Relaxed crystal structures

BiTeI (F-43m), relaxed in r2SCAN+rVV10:
{"group": "F-43m", "cell": {"a": 12.415}, "sites": [["Bi", "16e", 0.1174, 0.1174, 0.1174], ["Te", "16e", 0.8739, 0.8739, 0.8739], ["I", "16e", 0.3817, 0.3817, 0.3817]]}

TlBi3Te2I6 (R-3m), relaxed in r2SCAN+rVV10:
{"group": "R-3m", "cell": {"a": 8.734, "c": 23.285}, "sites": [["Tl", "3a", 0, 0, 0], ["Bi", "9d", 0.5, 0, 0.5], ["Te", "6c", 0, 0, 0.2455], ["I", "18h", 0.1578, 0.8422, 0.5755]]}

TlBi3Te2I6 (C2), relaxed in r2SCAN+rVV10:
{"group": "C2", "cell": {"a": 12.659, "b": 12.691, "c": 12.48, "beta": 90.11}, "sites": [["Bi", "4c", 0.1181, 0.115, 0.1156], ["Bi", "4c", 0.1145, 0.8826, 0.8849], ["Te", "4c", 0.8766, 0.8762, 0.8733], ["Te", "4c", 0.8782, 0.1217, 0.1248], ["Tl", "4c", 0.1222, 0.6305, 0.6232], ["Bi", "4c", 0.1285, 0.3795, 0.3708], ["I", "4c", 0.877, 0.3626, 0.3776], ["I", "4c", 0.8582, 0.618, 0.6519], ["I", "4c", 0.37, 0.3959, 0.3821], ["I", "4c", 0.1107, 0.1325, 0.3772], ["I", "4c", 0.374, 0.1255, 0.1044], ["I", "4c", 0.1186, 0.3766, 0.1225]]}

PbBiTeI3 (P-4m2), relaxed in r2SCAN+rVV10:
{"group": "P-4m2", "cell": {"a": 8.892, "c": 12.553}, "sites": [["Bi", "4j", 0.2325, 0, 0.1152], ["Te", "4j", 0.2483, 0, 0.8751], ["Pb", "4k", 0.2485, 0.5, 0.6278], ["I", "4k", 0.2377, 0.5, 0.3684], ["I", "4j", 0.2365, 0, 0.3777], ["I", "4k", 0.257, 0.5, 0.8838]]}

Bi2CuI7 (P1), relaxed in r2SCAN+rVV10:
{"group": "P1", "cell": {"a": 7.468, "b": 7.46, "c": 7.395, "alpha": 100.2, "beta": 99.73, "gamma": 98.52}, "sites": [["Cu", "1a", 0.25, 0.25, 0.25], ["Bi", "1a", 0.4387, 0.7345, 0.8772], ["Bi", "1a", 0.8656, 0.4223, 0.6842], ["I", "1a", 0.929, 0.197, 0.3311], ["I", "1a", 0.3581, 0.934, 0.2277], ["I", "1a", 0.2266, 0.3443, 0.92], ["I", "1a", 0.0652, 0.779, 0.6257], ["I", "1a", 0.6389, 0.0672, 0.7732], ["I", "1a", 0.792, 0.6413, 0.068], ["I", "1a", 0.5023, 0.5077, 0.4744]]}

AgBi2I7 (P-1), relaxed in r2SCAN+rVV10:
{"group": "P-1", "cell": {"a": 7.575, "b": 7.456, "c": 7.529, "alpha": 99.81, "beta": 98.67, "gamma": 100.36}, "sites": [["Ag", "1a", 0, 0, 0], ["Bi", "2i", 0.2887, 0.1488, 0.5923], ["I", "1h", 0.5, 0.5, 0.5], ["I", "2i", 0.7968, 0.6576, 0.0651], ["I", "2i", 0.0697, 0.7765, 0.64], ["I", "2i", 0.3611, 0.9231, 0.2101]]}

TlBi3Te2I6 (C2), relaxed in optB86b-vdW:
{"group": "C2", "cell": {"a": 12.643, "b": 12.66, "c": 12.446, "beta": 90.25}, "sites": [["Bi", "4c", 0.1186, 0.116, 0.1159], ["Bi", "4c", 0.1146, 0.8828, 0.8844], ["Te", "4c", 0.8749, 0.8755, 0.8718], ["Te", "4c", 0.8772, 0.1238, 0.1263], ["Tl", "4c", 0.1218, 0.6315, 0.6232], ["Bi", "4c", 0.1286, 0.3805, 0.3711], ["I", "4c", 0.8761, 0.3623, 0.3755], ["I", "4c", 0.857, 0.6211, 0.6532], ["I", "4c", 0.3717, 0.398, 0.3835], ["I", "4c", 0.1102, 0.1325, 0.3787], ["I", "4c", 0.3753, 0.1248, 0.1034], ["I", "4c", 0.1182, 0.3785, 0.1211]]}

TlBi2SbTe2I6 (C2), relaxed in r2SCAN+rVV10:
{"group": "C2", "cell": {"a": 12.639, "b": 12.656, "c": 12.422, "beta": 89.83}, "sites": [["Bi", "4c", 0.1174, 0.115, 0.1166], ["Bi", "4c", 0.1157, 0.8819, 0.8852], ["Te", "4c", 0.8774, 0.8753, 0.8721], ["Te", "4c", 0.8774, 0.1216, 0.1253], ["Tl", "4c", 0.124, 0.6281, 0.6245], ["Sb", "4c", 0.1276, 0.3787, 0.372], ["I", "4c", 0.878, 0.361, 0.3802], ["I", "4c", 0.8594, 0.6125, 0.6511], ["I", "4c", 0.364, 0.3942, 0.3838], ["I", "4c", 0.1097, 0.1336, 0.378], ["I", "4c", 0.3735, 0.124, 0.1027], ["I", "4c", 0.1174, 0.3763, 0.1262]]}

TlBi3Te2I6 (P-1), relaxed in r2SCAN+rVV10:
{"group": "P-1", "cell": {"a": 15.6, "b": 8.994, "c": 7.029, "alpha": 89, "beta": 90.32, "gamma": 91.73}, "sites": [["Bi", "2i", 0.1123, 0.1338, 0.9845], ["Bi", "2i", 0.1098, 0.6267, 0.9893], ["Te", "2i", 0.9634, 0.1196, 0.2556], ["Te", "2i", 0.9604, 0.6193, 0.2629], ["Bi", "2i", 0.6304, 0.1201, 0.0002], ["Tl", "2i", 0.6231, 0.6134, 0.01], ["I", "2i", 0.7924, 0.1162, 0.7429], ["I", "2i", 0.8038, 0.6181, 0.7316], ["I", "2i", 0.468, 0.1148, 0.2579], ["I", "2i", 0.4432, 0.6592, 0.284], ["I", "2i", 0.2873, 0.116, 0.7227], ["I", "2i", 0.2831, 0.6558, 0.7298]]}

TlBi3Te2I6 (Pc), relaxed in r2SCAN+rVV10:
{"group": "Pc", "cell": {"a": 14.19, "b": 9.006, "c": 7.64, "beta": 89.13}, "sites": [["Bi", "2a", 0, 0.1256, 0], ["Bi", "2a", -0.0007, 0.6244, -0.0007], ["Te", "2a", 0.1158, 0.1241, 0.3335], ["Te", "2a", 0.1169, 0.6237, 0.3292], ["I", "2a", 0.8574, 0.1231, 0.6641], ["I", "2a", 0.855, 0.6232, 0.6688], ["Bi", "2a", 0.4846, 0.1322, -0.003], ["Tl", "2a", 0.485, 0.6152, -0.0022], ["I", "2a", 0.6171, 0.1096, 0.3143], ["I", "2a", 0.3506, 0.1115, 0.6798], ["I", "2a", 0.6272, 0.6541, 0.3491], ["I", "2a", 0.341, 0.6524, 0.6477]]}
